Relaxed point defects in Eu4Hf13N21 (P3)

Each is one defect in a periodic cell, named by the atoms that it adds and removes. Nearby atoms may have rearranged, and its site needn't be the most stable one. Unless it was free, the lattice is the bulk crystal's, which may come from another functional.

One N vacancy (Eu8Hf26N41, net moment 53 μB), relaxed in r2SCAN:
75
Lattice="4.2696 -7.4031 8.4026 -0.0043 -14.8085 0.0003 8.5604 14.811 -0.0067" pbc="T T T"
Eu 0.914 -3.2 0.049
Eu 8.539 0.017 0.006
Eu 5.322 0.807 0.019
Eu 5.214 4.211 0.012
Eu 6.601 9.793 0.02
Eu 1.045 -6.61 0.056
Eu 2.3 2.403 0.053
N 2.748 -10.75 1.646
N 2.04 -4.549 1.629
N 7.235 -3.388 1.637
N 3.615 0.535 1.637
N 7.912 7.796 1.645
N 4.99 -5.69 1.749
N 6.364 2.958 1.652
N 2.399 -7.658 1.78
N 1.164 -1.462 1.75
N 6.723 -0.243 1.754
N 9.254 1.738 1.777
N 5.39 5.913 1.781
N 4.299 -2.473 2.021
Hf 1.918 -14.499 2.743
Hf 3.531 -9.221 2.748
Hf 3.07 -5.905 2.742
Hf 6.193 -7.051 2.784
Hf 5.602 -3.833 2.784
Hf 2.469 -2.908 2.783
Hf 7.944 -1.842 2.774
Hf 4.841 -0.668 2.778
Hf 7.266 1.49 2.783
Hf 9.91 3.373 2.958
Hf 6.475 4.515 2.957
Hf 9.188 6.93 2.967
N 3.066 -15.772 4.222
N 2.331 -12.696 4.235
N 4.888 -10.477 4.232
N 7.359 -8.469 4.176
N 4.266 -7.404 4.213
N 3.585 -4.274 4.224
N 6.185 -2.161 4.23
N 8.559 0.006 4.212
N 7.915 3.218 4.176
N 10.362 5.258 4.167
N 9.831 8.385 4.234
N 6.61 -5.358 4.273
N 9.194 -3.055 4.272
N 5.608 1.002 4.276
Hf 3.666 -14.105 5.504
Hf 4.856 -5.618 5.539
Hf 10.375 -4.579 5.496
Hf 7.361 -3.504 5.516
Hf 9.798 -1.399 5.536
Hf 6.73 -0.386 5.537
Hf 6.115 -12.055 5.574
Hf 3.079 -10.912 5.564
Hf 5.498 -8.779 5.592
Hf 7.873 -6.654 5.576
Hf 9.145 1.747 5.591
Hf 11.009 7.048 5.587
Hf 4.28 -17.275 5.778
Hf 8.539 -9.868 5.773
N 4.883 -15.463 6.549
N 6.664 -10.251 6.547
N 9.151 -8.053 6.548
N 10.968 -2.847 6.547
N 9.831 3.509 6.546
N 7.301 -13.46 6.641
N 3.73 -9.178 6.619
N 6.055 -6.993 6.641
N 11.539 -6.064 6.634
N 5.537 -3.896 6.551
N 10.367 0.452 6.635
N 4.276 -12.324 6.673
N 8.546 -4.945 6.686
N 8.043 -1.762 6.654
Eu 8.567 -0.011 8.378
